Relaxed structures from a DFT study of Pb on Hf's site in HfZrO4 (P-1)

They can include metastable forms and reference structures, such as a clean host or a free molecule. Learned potentials proposed many of the starting structures, and made any amorphous part.

A periodic cell (Hf23O96PbZr24, charge -2), relaxed in r2SCAN:
144
Lattice="4.2063 -10.4216 -5.2528 -4.2767 -10.3946 5.2606 -6.9153 -0.0147 -10.4522" pbc="T T T"
Zr -3.575 -10.621 -14.179
O -2.634 -9.196 -12.789
O -4.369 -11.34 -12.26
O -4.457 -6.165 -12.259
Zr -0.915 -10.224 -11.988
Hf -3.166 -12.814 -11.555
Hf -3.159 -7.608 -11.526
O -4.885 -13.88 -11.253
O -4.895 -8.686 -11.244
O -6.727 -11.676 -10.554
O -1.581 -11.712 -10.576
O -6.643 -1.319 -10.555
O -6.727 -6.493 -10.547
O -2.027 -9.137 -10.295
O -3.9 -12.163 -9.642
O -3.899 -6.959 -9.639
Hf -5.621 -8.041 -9.364
Hf -0.472 -8.031 -9.374
Hf -5.591 -2.833 -9.363
Pb -5.586 -18.348 -9.328
Hf -5.635 -13.227 -9.347
Zr -7.91 -15.824 -8.903
Zr -2.684 -15.812 -8.942
Zr -7.857 -10.638 -8.922
Zr -2.702 -10.639 -8.942
Zr -7.841 -5.434 -8.911
Zr -2.679 -5.449 -8.936
O -4.482 -14.777 -8.666
O 0.688 -9.561 -8.69
O -4.42 -9.54 -8.659
O -4.421 -4.361 -8.669
O -1.115 -11.768 -7.965
O -6.249 -6.572 -7.953
O -6.245 -11.748 -7.947
O -1.091 -6.581 -7.948
O -6.235 -1.402 -7.931
O -6.45 -16.785 -7.722
O -6.776 -14.202 -7.71
O -1.609 -14.24 -7.718
O -6.713 -9.07 -7.746
O -1.603 -9.064 -7.712
O -6.733 -3.87 -7.709
O -3.46 -16.486 -7.024
O -8.577 -11.309 -7.014
O -3.414 -11.283 -7.013
O 1.707 -11.277 -7.036
O -8.559 -6.058 -6.99
O -3.378 -6.079 -7.02
Zr -0.025 -10.191 -6.751
Zr -5.205 -15.401 -6.723
Zr -5.157 -10.196 -6.74
Zr -5.121 -4.981 -6.743
Hf -2.293 -18 -6.331
Hf -7.41 -12.793 -6.293
Hf -2.26 -12.797 -6.306
Hf -7.351 -7.591 -6.34
Hf -2.234 -7.603 -6.305
O -9.035 -8.695 -6.247
O 1.104 -8.634 -6.072
O -4.015 -19.065 -6.044
O -9.125 -13.89 -6.006
O -3.977 -13.856 -6.034
O -3.946 -8.679 -6.034
O -3.931 -3.474 -6.019
O -0.72 -16.891 -5.358
O -5.626 -6.465 -5.378
O -5.823 -16.904 -5.26
O -5.814 -11.708 -5.335
O -0.692 -11.687 -5.341
O -0.676 -6.48 -5.336
O -6.298 -14.352 -5.097
O -1.167 -14.333 -5.109
O -6.268 -9.152 -5.124
O -1.167 -9.141 -5.103
O -6.264 -3.915 -5.101
O -1.131 -3.935 -5.109
O -7.805 -6.938 -4.46
O -3.023 -17.361 -4.423
O -8.105 -12.224 -4.37
O -3.007 -12.154 -4.403
O 2.122 -12.141 -4.433
O -2.975 -6.97 -4.393
O 2.107 -6.967 -4.422
O -2.958 -1.768 -4.388
Hf -4.733 -13.228 -4.136
Hf 0.403 -13.208 -4.146
Hf -4.736 -8.005 -4.15
Hf 0.406 -8.026 -4.137
Hf -4.689 -2.807 -4.127
Zr -1.841 -15.841 -3.71
Zr -6.941 -10.654 -3.668
Zr -1.828 -10.625 -3.698
Zr -1.807 -5.429 -3.703
O 1.552 -14.735 -3.461
O -3.573 -14.739 -3.431
O -8.67 -9.783 -3.362
O 1.56 -9.553 -3.449
O -3.563 -9.539 -3.432
O -3.542 -4.342 -3.425
O -0.264 -16.963 -2.763
O -5.335 -11.782 -2.7
O -0.249 -11.767 -2.724
O -0.251 -6.566 -2.726
O -5.333 -6.546 -2.705
O -0.778 -19.437 -2.563
O -5.87 -14.262 -2.476
O -0.756 -14.247 -2.493
O -0.738 -9.052 -2.488
O -5.862 -9.039 -2.496
O -0.731 -3.834 -2.492
O -2.586 -16.493 -1.811
O -2.543 -11.262 -1.771
O -2.519 -6.055 -1.764
O -7.621 -11.3 -1.696
Zr -4.284 -15.394 -1.5
Zr 0.82 -15.358 -1.523
Zr -4.281 -10.175 -1.511
Zr 0.859 -10.188 -1.523
Zr -4.247 -4.968 -1.491
Zr 0.846 -4.983 -1.509
Hf -1.405 -18.006 -1.083
Hf -1.377 -12.789 -1.067
Hf -1.363 -7.592 -1.074
Hf -1.33 -2.365 -1.069
Hf -6.482 -12.805 -1.047
O -3.101 -13.864 -0.793
O -3.101 -8.636 -0.823
O -3.061 -3.435 -0.797
O -0.026 -16.708 -0.204
O -4.927 -11.677 -0.081
O -0.493 -19.653 -0.034
O -0.299 -14.252 0.147
O -5.417 -9.123 0.105
O -0.296 -9.12 0.122
O -0.264 -3.924 0.13
O -2.132 -12.149 0.822
O -2.119 -6.948 0.832
Hf -3.853 -13.205 1.118
Hf -3.846 -8.013 1.094
Zr -6.059 -10.611 1.545
O -2.709 -9.58 1.733
O -2.705 -14.718 1.824
O -4.486 -11.75 2.531
Zr -3.398 -10.15 3.718

A periodic cell (Hf23O96PbZr24, charge -1, atomic moments summing to 0.9 μB), relaxed in r2SCAN:
144
Lattice="4.2063 -10.4216 -5.2528 -4.2767 -10.3946 5.2606 -6.9153 -0.0147 -10.4522" pbc="T T T"
Zr -3.585 -10.64 -14.178
O -2.59 -9.161 -12.842
O -4.35 -11.328 -12.258
O -4.38 -6.124 -12.251
Zr -0.916 -10.225 -11.976
Hf -3.159 -12.816 -11.553
Hf -3.154 -7.612 -11.532
O -4.878 -13.885 -11.258
O -4.88 -8.686 -11.252
O -6.722 -11.69 -10.559
O -1.581 -11.712 -10.574
O -6.713 -6.497 -10.556
O -6.657 -1.311 -10.56
O -2.035 -9.144 -10.313
O -3.902 -12.166 -9.645
O -3.893 -6.963 -9.64
Hf -5.63 -13.234 -9.354
Hf -5.615 -8.042 -9.367
Hf -0.474 -8.033 -9.378
Hf -5.588 -2.831 -9.364
Pb -5.593 -18.384 -9.347
Zr -7.897 -15.827 -8.915
Zr -2.69 -15.815 -8.936
Zr -7.851 -10.645 -8.926
Zr -2.705 -10.645 -8.94
Zr -7.833 -5.436 -8.92
Zr -2.684 -5.446 -8.939
O -4.468 -14.766 -8.66
O 0.689 -9.557 -8.686
O -4.428 -9.546 -8.659
O -4.42 -4.354 -8.665
O -1.118 -11.773 -7.963
O -6.239 -6.572 -7.956
O -1.099 -6.579 -7.958
O -6.249 -11.763 -7.947
O -6.23 -1.392 -7.936
O -6.38 -16.865 -7.814
O -1.614 -14.251 -7.721
O -6.77 -14.236 -7.708
O -6.724 -9.068 -7.738
O -1.607 -9.065 -7.719
O -6.729 -3.868 -7.71
O -3.455 -16.492 -7.025
O -8.571 -11.306 -7.013
O -3.419 -11.288 -7.013
O 1.707 -11.284 -7.038
O -8.549 -6.072 -7
O -3.394 -6.085 -7.02
Zr -0.026 -10.194 -6.753
Zr -5.19 -15.398 -6.727
Zr -5.157 -10.199 -6.74
Zr -5.127 -4.982 -6.741
Hf -2.289 -18.007 -6.327
Hf -7.403 -12.799 -6.295
Hf -2.258 -12.801 -6.307
Hf -7.339 -7.591 -6.342
Hf -2.238 -7.604 -6.31
O -9.048 -8.692 -6.167
O 1.129 -8.651 -6.065
O -4.01 -19.074 -6.035
O -9.122 -13.882 -6.007
O -3.975 -13.869 -6.03
O -3.956 -8.677 -6.033
O -3.936 -3.474 -6.022
O -0.717 -16.897 -5.355
O -5.716 -6.474 -5.357
O -5.836 -16.9 -5.29
O -5.815 -11.704 -5.333
O -0.69 -11.69 -5.342
O -0.676 -6.487 -5.341
O -6.297 -14.347 -5.097
O -1.167 -14.338 -5.112
O -6.274 -9.146 -5.115
O -1.162 -9.14 -5.108
O -6.26 -3.918 -5.097
O -1.133 -3.935 -5.113
O -3.027 -17.359 -4.421
O -8.117 -12.197 -4.381
O -3.008 -12.155 -4.407
O 2.122 -12.15 -4.434
O -2.985 -6.961 -4.404
O 2.119 -6.961 -4.429
O -7.915 -6.934 -4.444
O -2.965 -1.757 -4.402
Hf -4.731 -13.23 -4.131
Hf 0.401 -13.217 -4.148
Hf -4.723 -8.017 -4.138
Hf 0.412 -8.028 -4.142
Hf -4.688 -2.81 -4.126
Zr -1.839 -15.842 -3.709
Zr -6.935 -10.651 -3.679
Zr -1.821 -10.631 -3.701
Zr -1.802 -5.431 -3.705
O 1.56 -14.738 -3.457
O -3.57 -14.741 -3.426
O -8.672 -9.706 -3.368
O 1.57 -9.551 -3.447
O -3.556 -9.54 -3.429
O -3.536 -4.339 -3.425
O -0.26 -16.967 -2.752
O -5.345 -11.777 -2.705
O -0.242 -11.769 -2.727
O -5.337 -6.552 -2.71
O -0.233 -6.566 -2.728
O -0.77 -19.448 -2.537
O -5.87 -14.26 -2.475
O -0.747 -14.252 -2.497
O -0.731 -9.054 -2.493
O -5.856 -9.047 -2.489
O -0.722 -3.841 -2.495
O -2.573 -16.489 -1.799
O -2.54 -11.271 -1.776
O -2.517 -6.067 -1.774
O -7.639 -11.296 -1.727
Zr -4.286 -15.393 -1.499
Zr 0.835 -15.369 -1.528
Zr -4.274 -10.18 -1.505
Zr 0.86 -10.191 -1.524
Zr -4.245 -4.975 -1.495
Zr 0.86 -4.983 -1.512
Hf -1.401 -18.004 -1.085
Hf -6.489 -12.801 -1.052
Hf -1.375 -12.795 -1.074
Hf -1.356 -7.595 -1.078
Hf -1.333 -2.376 -1.076
O -3.098 -13.867 -0.793
O -3.09 -8.648 -0.812
O -3.059 -3.446 -0.797
O 0.058 -16.772 -0.17
O -4.93 -11.679 -0.085
O -0.425 -19.611 0.019
O -0.293 -14.285 0.134
O -5.408 -9.124 0.117
O -0.282 -9.127 0.118
O -0.255 -3.925 0.125
O -2.128 -12.151 0.82
O -2.112 -6.947 0.826
Hf -3.851 -13.21 1.113
Hf -3.837 -8.014 1.099
Zr -6.059 -10.613 1.546
O -2.699 -14.724 1.821
O -2.688 -9.563 1.762
O -4.482 -11.753 2.527
Zr -3.391 -10.168 3.718

A periodic cell (Hf23O96PbZr24, charge +1, atomic moments summing to 0.9 μB), relaxed in r2SCAN:
144
Lattice="4.2063 -10.4216 -5.2528 -4.2767 -10.3946 5.2606 -6.9153 -0.0147 -10.4522" pbc="T T T"
Zr -3.604 -10.669 -14.148
O -2.569 -9.146 -12.871
O -4.355 -6.12 -12.254
O -4.34 -11.335 -12.249
Zr -0.915 -10.24 -11.984
Hf -3.144 -12.828 -11.544
Hf -3.144 -7.617 -11.528
O -4.867 -13.892 -11.246
O -4.862 -8.695 -11.249
O -1.569 -11.72 -10.573
O -6.715 -6.522 -10.551
O -6.702 -11.706 -10.534
O -6.691 -1.368 -10.532
O -2.03 -9.151 -10.322
O -3.885 -12.18 -9.637
O -3.873 -6.963 -9.644
Hf -5.602 -13.257 -9.353
Hf -5.571 -8.052 -9.37
Hf -0.477 -8.034 -9.38
Pb -5.622 -18.368 -9.31
Hf -5.578 -2.855 -9.344
Zr -2.704 -15.839 -8.954
Zr -7.893 -15.824 -8.916
Zr -7.735 -10.675 -8.884
Zr -2.682 -10.656 -8.937
Zr -7.838 -5.423 -8.923
Zr -2.662 -5.448 -8.936
O -4.465 -14.797 -8.671
O -4.403 -9.562 -8.654
O 0.694 -9.552 -8.684
O -4.402 -4.363 -8.659
O -1.097 -11.791 -7.954
O -6.211 -6.568 -7.964
O -1.083 -6.58 -7.955
O -6.248 -11.772 -7.935
O -6.228 -1.396 -7.931
O -6.355 -16.902 -7.843
O -1.624 -14.28 -7.73
O -6.752 -14.246 -7.696
O -6.657 -9.068 -7.717
O -1.593 -9.075 -7.715
O -6.709 -3.87 -7.708
O -3.472 -16.528 -7.065
O -8.579 -11.283 -6.975
O -3.405 -11.309 -7.02
O 1.731 -11.295 -7.041
O -8.513 -6.056 -7.001
O -3.384 -6.101 -7.026
O -9.188 -8.635 -6.87
Zr -5.178 -15.397 -6.719
Zr -5.111 -10.207 -6.717
Zr -0.018 -10.205 -6.741
Zr -5.092 -4.969 -6.74
Hf -7.233 -7.537 -6.403
Hf -2.308 -18.026 -6.337
Hf -7.404 -12.819 -6.265
Hf -2.247 -12.814 -6.307
Hf -2.221 -7.608 -6.308
O 1.168 -8.681 -6.053
O -4.013 -19.087 -6.044
O -9.12 -13.889 -5.992
O -3.962 -13.89 -6.021
O -3.932 -8.703 -6.004
O -3.924 -3.472 -6.018
O -5.711 -6.483 -5.376
O -5.827 -16.898 -5.299
O -5.813 -11.702 -5.325
O -0.681 -11.703 -5.333
O -0.664 -6.494 -5.336
O -1.173 -14.355 -5.11
O -6.29 -14.341 -5.087
O -6.288 -9.134 -5.124
O -1.138 -9.144 -5.099
O -6.252 -3.933 -5.096
O -1.121 -3.936 -5.108
O -7.946 -6.974 -4.536
O -3.032 -17.352 -4.436
O -8.115 -12.207 -4.366
O 2.102 -12.165 -4.427
O -3.015 -12.134 -4.424
O 2.14 -6.967 -4.441
O -2.992 -6.947 -4.426
O -2.967 -1.763 -4.404
Hf -4.724 -13.221 -4.124
Hf 0.381 -13.229 -4.128
Hf -4.71 -8.025 -4.13
Hf 0.426 -8.032 -4.132
Hf -4.686 -2.825 -4.117
Zr -1.863 -15.827 -3.701
Zr -6.923 -10.652 -3.679
Zr -1.811 -10.635 -3.691
Zr -1.798 -5.452 -3.702
O -3.561 -14.721 -3.399
O 1.565 -14.725 -3.432
O -8.681 -9.706 -3.416
O -3.508 -9.483 -3.36
O 1.586 -9.549 -3.428
O -3.52 -4.339 -3.407
O -0.279 -16.948 -2.741
O -5.335 -11.774 -2.698
O -0.235 -11.765 -2.708
O -5.351 -6.564 -2.722
O -0.221 -6.566 -2.72
O -5.863 -14.263 -2.466
O -0.747 -14.242 -2.483
O -5.843 -9.06 -2.49
O -0.719 -9.062 -2.466
O -0.716 -3.844 -2.492
O -2.578 -16.501 -1.795
O -2.558 -11.316 -1.804
O -2.559 -6.159 -1.804
O -7.637 -11.287 -1.735
Zr -4.283 -15.388 -1.482
Zr 0.846 -15.363 -1.522
Zr -4.262 -10.193 -1.489
Zr 0.868 -10.196 -1.51
Zr -4.255 -4.999 -1.512
Zr 0.868 -4.995 -1.508
Hf -1.396 -18.004 -1.094
Hf -6.484 -12.799 -1.054
Hf -1.365 -12.781 -1.061
Hf -1.381 -2.433 -1.058
Hf -1.348 -7.608 -1.045
O -3.067 -3.492 -0.78
O -3.066 -13.874 -0.749
O -2.983 -8.822 -0.586
O 0.078 -16.788 -0.172
O -4.931 -11.678 -0.078
O -4.915 -6.501 -0.1
O -0.353 -19.639 0.004
O -0.288 -14.284 0.147
O -5.409 -9.11 0.112
O -0.251 -3.944 0.126
O -0.25 -9.149 0.156
O -2.172 -12.008 0.832
O -2.158 -6.867 0.793
Hf -3.843 -13.219 1.107
Hf -3.892 -7.927 1.091
Zr -6.09 -10.61 1.526
O -2.673 -14.698 1.839
O -2.384 -9.165 2.173
O -4.459 -11.741 2.525
O -4.919 -9.063 2.675
Zr -3.516 -10.345 3.76

A periodic cell (Hf11O48PbZr12, charge +2), relaxed in HSE06:
72
Lattice="-6.0065 5.1987 -5.2178 -6.0416 -5.2094 -5.2139 -3.3502 0.0228 10.493" pbc="T T T"
O -8.568 -0.903 -7.075
Zr -10.289 0.166 -6.751
Hf -7.365 -2.398 -6.363
Hf -7.404 2.746 -6.344
O -9.105 1.689 -6.061
O -10.919 -1.308 -5.34
O -6.133 -3.971 -5.187
O -11.385 1.227 -5.077
O -6.283 1.24 -5.141
O -8.102 -1.739 -4.488
O -8.135 3.497 -4.487
Hf -9.803 -2.847 -4.151
Hf -9.816 2.374 -4.16
Pb -4.747 -2.756 -4.048
Zr -11.96 -0.274 -3.689
Zr -6.957 -0.225 -3.724
O -8.613 0.886 -3.413
O -10.483 -1.356 -2.737
O -5.401 -1.327 -2.673
O -5.348 3.831 -2.741
O -10.888 1.331 -2.512
O -5.811 1.326 -2.496
O -5.882 -3.891 -2.44
O -2.557 -0.956 -1.923
O -7.674 4.258 -1.863
O -7.72 -0.975 -1.844
O -12.813 -0.866 -1.793
Zr -14.628 0.037 -1.495
Zr -9.349 0.21 -1.514
Zr -4.239 0.198 -1.526
Hf -6.461 2.804 -1.094
Hf -6.511 -2.406 -1.022
O -8.158 1.694 -0.77
O -2.99 1.653 -0.814
O -8.129 -3.633 -0.584
O -10.05 -1.287 -0.106
O -4.933 -1.288 -0.115
O -10.525 1.27 0.081
O -5.344 1.276 0.109
O -12.353 -1.768 0.832
O -7.291 -1.652 0.794
O -7.258 3.593 0.786
Hf -9.032 -2.733 1.093
Hf -8.938 2.379 1.07
Zr -0.911 -0.256 1.519
Zr -11.197 -0.208 1.514
Zr -6.045 -0.189 1.511
O -12.953 0.801 1.751
O -7.734 0.935 1.828
O -2.55 0.931 1.857
O -7.522 -3.987 2.135
O -9.619 -1.319 2.515
O -4.443 -1.343 2.473
O -9.573 3.876 2.483
O -10.066 -3.904 2.681
O -10.077 1.355 2.71
O -4.893 1.352 2.722
O -6.729 -0.818 3.418
O -7.42 -3.429 3.484
Zr -8.477 0.237 3.705
Zr -3.331 0.233 3.708
Hf -5.497 -2.344 4.012
Hf -5.604 2.797 4.141
O -7.324 1.75 4.432
O -9.142 -1.261 5.113
O -4.029 -1.26 5.084
O -9.169 3.887 5.139
O -4.504 1.286 5.328
O -6.327 -1.829 5.881
Hf -8.052 2.375 6.337
Zr -5.194 -0.219 6.709
O -6.894 0.827 7.019

A periodic cell (Hf11O48PbZr12, charge +1, net moment 1 μB), relaxed in HSE06:
72
Lattice="-6.0065 5.1987 -5.2178 -6.0416 -5.2094 -5.2139 -3.3502 0.0228 10.493" pbc="T T T"
O -8.563 -0.926 -7.06
Zr -10.281 0.162 -6.753
Hf -7.37 -2.413 -6.357
Hf -7.402 2.758 -6.335
O -9.098 1.693 -6.05
O -6.308 -4.049 -5.258
O -10.933 -1.308 -5.336
O -11.377 1.236 -5.054
O -6.285 1.269 -5.128
O -8.12 -1.753 -4.472
O -8.129 3.496 -4.481
Hf -9.817 -2.848 -4.156
Hf -9.807 2.374 -4.151
Zr -11.97 -0.266 -3.68
Zr -6.955 -0.242 -3.731
O -8.611 0.883 -3.409
O -10.496 -1.352 -2.741
O -5.343 3.823 -2.741
O -5.428 -1.297 -2.641
O -10.877 1.338 -2.497
O -5.818 1.335 -2.498
O -5.913 -3.949 -2.394
O -7.747 -1.002 -1.851
O -2.542 -0.931 -1.903
O -7.683 4.242 -1.87
O -12.821 -0.868 -1.789
Zr -14.653 0.05 -1.49
Zr -9.345 0.206 -1.512
Zr -4.251 0.19 -1.531
Hf -6.463 2.81 -1.101
Hf -6.493 -2.413 -1.041
O -8.153 1.685 -0.768
O -3.041 1.682 -0.828
O -8.115 -3.643 -0.579
O -10.047 -1.295 -0.118
O -4.923 -1.295 -0.106
O -10.518 1.269 0.09
O -5.365 1.266 0.109
O -12.34 -1.788 0.83
O -7.288 -1.646 0.777
O -7.255 3.592 0.79
Hf -9.026 -2.73 1.078
Hf -8.94 2.382 1.068
Zr -11.191 -0.225 1.532
Zr -6.052 -0.192 1.51
Zr -0.895 -0.239 1.51
O -12.911 0.733 1.813
O -7.737 0.937 1.82
O -2.562 0.926 1.845
O -7.511 -3.959 2.168
O -9.606 -1.324 2.499
O -4.445 -1.335 2.469
O -9.568 3.879 2.482
O -10.054 -3.883 2.651
O -10.074 1.363 2.718
O -4.9 1.355 2.715
O -6.741 -0.83 3.414
O -7.408 -3.44 3.524
Zr -8.496 0.246 3.704
Zr -3.315 0.241 3.696
Hf -5.474 -2.322 4.023
Hf -5.61 2.799 4.134
O -7.319 1.739 4.432
O -3.956 -1.255 5.057
O -9.236 -1.183 5.06
O -9.143 3.873 5.143
O -4.497 1.289 5.308
O -6.193 -1.761 5.886
Hf -8.052 2.371 6.343
Pb -8.052 -2.73 6.397
Zr -5.173 -0.198 6.706
O -6.896 0.824 7.018

A periodic cell (Hf11O48PbZr12), relaxed in HSE06:
72
Lattice="-6.0065 5.1987 -5.2178 -6.0416 -5.2094 -5.2139 -3.3502 0.0228 10.493" pbc="T T T"
O -8.538 -0.88 -7.015
Zr -10.263 0.205 -6.706
Hf -7.371 -2.389 -6.302
Hf -7.348 2.81 -6.302
O -9.074 1.729 -6.011
O -10.927 -1.278 -5.307
O -6.293 -3.945 -5.112
O -11.384 1.266 -5.062
O -6.258 1.281 -5.097
O -8.11 -1.733 -4.401
O -8.087 3.474 -4.406
Hf -9.829 -2.82 -4.107
Hf -9.813 2.39 -4.119
Zr -12.054 -0.226 -3.665
Zr -6.939 -0.209 -3.69
O -8.638 0.88 -3.393
O -10.472 -1.347 -2.694
O -5.368 -1.342 -2.691
O -5.328 3.842 -2.712
O -10.935 1.347 -2.465
O -5.809 1.338 -2.476
O -5.858 -3.891 -2.422
O -12.778 -0.877 -1.762
O -7.65 -0.872 -1.777
O -2.518 -0.876 -1.803
O -7.635 4.323 -1.784
Zr -14.494 0.218 -1.473
Zr -9.365 0.218 -1.484
Zr -4.229 0.221 -1.503
Hf -6.456 2.812 -1.064
Hf -6.482 -2.393 -1.049
O -8.206 -3.465 -0.766
O -8.181 1.734 -0.777
O -3.051 1.736 -0.797
O -10.029 -1.266 -0.077
O -4.903 -1.266 -0.094
O -5.36 1.272 0.14
O -10.488 1.271 0.151
O -7.213 -1.731 0.847
O -7.196 3.472 0.833
O -12.335 -1.738 0.86
Hf -8.94 -2.807 1.133
Hf -8.927 2.4 1.119
Zr -6.031 -0.209 1.548
Zr -0.891 -0.221 1.534
Zr -11.155 -0.214 1.566
O -7.771 -4.337 1.832
O -7.745 0.887 1.835
O -2.612 0.878 1.823
O -12.886 0.828 1.879
O -9.584 -1.334 2.537
O -4.449 -1.339 2.515
O -9.562 3.873 2.542
O -10.068 -3.841 2.78
O -10.05 1.364 2.773
O -4.918 1.353 2.758
O -6.753 -0.858 3.455
Zr -8.47 0.246 3.74
Zr -3.335 0.232 3.728
Hf -5.548 -2.372 4.141
Hf -5.56 2.824 4.174
O -7.281 -3.463 4.407
O -7.29 1.749 4.462
O -3.987 -1.254 5.129
O -9.168 -1.21 5.145
O -9.119 3.954 5.161
O -4.469 1.285 5.376
O -6.233 -1.717 6.057
Pb -8.024 -2.764 6.359
Hf -8.03 2.405 6.363
Zr -5.121 -0.182 6.794
O -6.859 0.882 7.076

A periodic cell (Hf11O48PbZr12, charge -1, net moment 1 μB), relaxed in HSE06:
72
Lattice="-6.0065 5.1987 -5.2178 -6.0416 -5.2094 -5.2139 -3.3502 0.0228 10.493" pbc="T T T"
O -8.529 -0.896 -6.992
Zr -10.256 0.201 -6.709
Hf -7.36 -2.4 -6.29
Hf -7.339 2.824 -6.294
O -9.071 1.739 -6.015
O -10.931 -1.274 -5.304
O -6.372 -4.009 -5.187
O -6.26 1.309 -5.085
O -11.371 1.274 -5.042
O -8.108 -1.752 -4.375
O -8.078 3.482 -4.406
Hf -9.83 -2.822 -4.109
Hf -9.806 2.395 -4.115
Zr -12.055 -0.223 -3.665
Zr -6.938 -0.209 -3.68
O -8.631 0.884 -3.392
O -10.478 -1.35 -2.698
O -5.321 3.843 -2.709
O -5.424 -1.251 -2.594
O -10.924 1.344 -2.47
O -5.815 1.365 -2.476
O -5.906 -3.938 -2.358
O -12.778 -0.88 -1.763
O -7.705 -0.895 -1.77
O -2.519 -0.869 -1.801
O -7.643 4.309 -1.792
Zr -14.498 0.234 -1.474
Zr -9.373 0.216 -1.481
Zr -4.242 0.219 -1.498
Hf -6.459 2.819 -1.068
Hf -6.476 -2.387 -1.046
O -8.212 -3.457 -0.772
O -8.178 1.729 -0.777
O -3.077 1.761 -0.806
O -10.034 -1.274 -0.082
O -4.891 -1.265 -0.062
O -5.371 1.267 0.141
O -10.486 1.267 0.153
O -7.186 3.461 0.839
O -12.317 -1.769 0.866
O -7.209 -1.734 0.852
Hf -8.942 -2.808 1.123
Hf -8.931 2.406 1.114
Zr -0.87 -0.201 1.526
Zr -11.151 -0.229 1.579
Zr -6.032 -0.207 1.556
O -7.785 -4.359 1.798
O -7.751 0.884 1.826
O -2.619 0.869 1.812
O -12.872 0.74 1.891
O -9.569 -1.335 2.529
O -4.451 -1.341 2.522
O -9.559 3.876 2.548
O -10.062 -3.822 2.749
O -10.053 1.371 2.777
O -4.921 1.351 2.753
O -6.755 -0.847 3.462
Zr -3.324 0.231 3.723
Zr -8.485 0.256 3.742
Hf -5.544 -2.368 4.136
Hf -5.564 2.821 4.169
O -7.259 -3.472 4.324
O -7.292 1.748 4.458
O -3.919 -1.249 5.115
O -9.241 -1.141 5.112
O -9.091 3.943 5.166
O -4.474 1.281 5.361
O -6.129 -1.706 6.031
Pb -7.989 -2.745 6.377
Hf -8.031 2.407 6.37
Zr -5.105 -0.172 6.792
O -6.871 0.862 7.069

A periodic cell (Hf11O48PbZr12, charge -2), relaxed in HSE06:
72
Lattice="-6.0065 5.1987 -5.2178 -6.0416 -5.2094 -5.2139 -3.3502 0.0228 10.493" pbc="T T T"
O -8.517 -0.902 -6.957
Zr -10.245 0.203 -6.714
Hf -7.347 -2.403 -6.275
Hf -7.325 2.841 -6.278
O -9.065 1.757 -6.013
O -10.928 -1.264 -5.295
O -6.437 -4.057 -5.233
O -6.26 1.343 -5.066
O -11.358 1.286 -5.018
O -8.066 3.49 -4.395
O -8.1 -1.771 -4.342
Hf -9.828 -2.817 -4.097
Hf -9.799 2.404 -4.1
Zr -12.049 -0.217 -3.657
Zr -6.937 -0.203 -3.661
O -8.621 0.889 -3.386
O -10.482 -1.349 -2.693
O -5.308 3.851 -2.698
O -5.482 -1.164 -2.487
O -10.907 1.343 -2.468
O -5.815 1.397 -2.471
O -5.943 -3.969 -2.297
O -12.774 -0.876 -1.751
O -7.764 -0.924 -1.763
O -2.518 -0.856 -1.786
O -7.643 4.302 -1.794
Zr -9.378 0.219 -1.471
Zr -4.251 0.224 -1.483
Zr -14.497 0.256 -1.466
Hf -6.452 2.831 -1.065
Hf -6.47 -2.381 -1.035
O -8.218 -3.445 -0.766
O -8.164 1.725 -0.768
O -3.098 1.793 -0.806
O -10.039 -1.277 -0.078
O -4.873 -1.261 -0.022
O -10.477 1.266 0.162
O -5.376 1.266 0.152
O -12.296 -1.8 0.884
O -7.205 -1.733 0.864
O -7.167 3.449 0.854
Hf -8.947 -2.805 1.128
Hf -8.933 2.419 1.117
Zr -0.845 -0.183 1.53
Zr -11.151 -0.233 1.602
Zr -6.027 -0.201 1.576
O -7.795 -4.379 1.772
O -7.751 0.885 1.826
O -2.622 0.861 1.808
O -12.863 0.664 1.903
O -9.554 -1.33 2.53
O -4.451 -1.339 2.542
O -9.548 3.884 2.567
O -10.052 -3.801 2.735
O -10.056 1.384 2.787
O -4.922 1.353 2.76
O -6.755 -0.828 3.482
Zr -3.314 0.232 3.729
Zr -8.498 0.27 3.749
Hf -5.544 -2.367 4.143
O -7.236 -3.469 4.248
Hf -5.566 2.823 4.173
O -7.295 1.756 4.463
O -3.828 -1.238 5.11
O -9.312 -1.071 5.09
O -9.062 3.945 5.182
O -4.479 1.28 5.358
O -6.01 -1.702 6.02
Pb -7.977 -2.708 6.405
Hf -8.029 2.415 6.386
Zr -5.087 -0.163 6.799
O -6.883 0.839 7.066
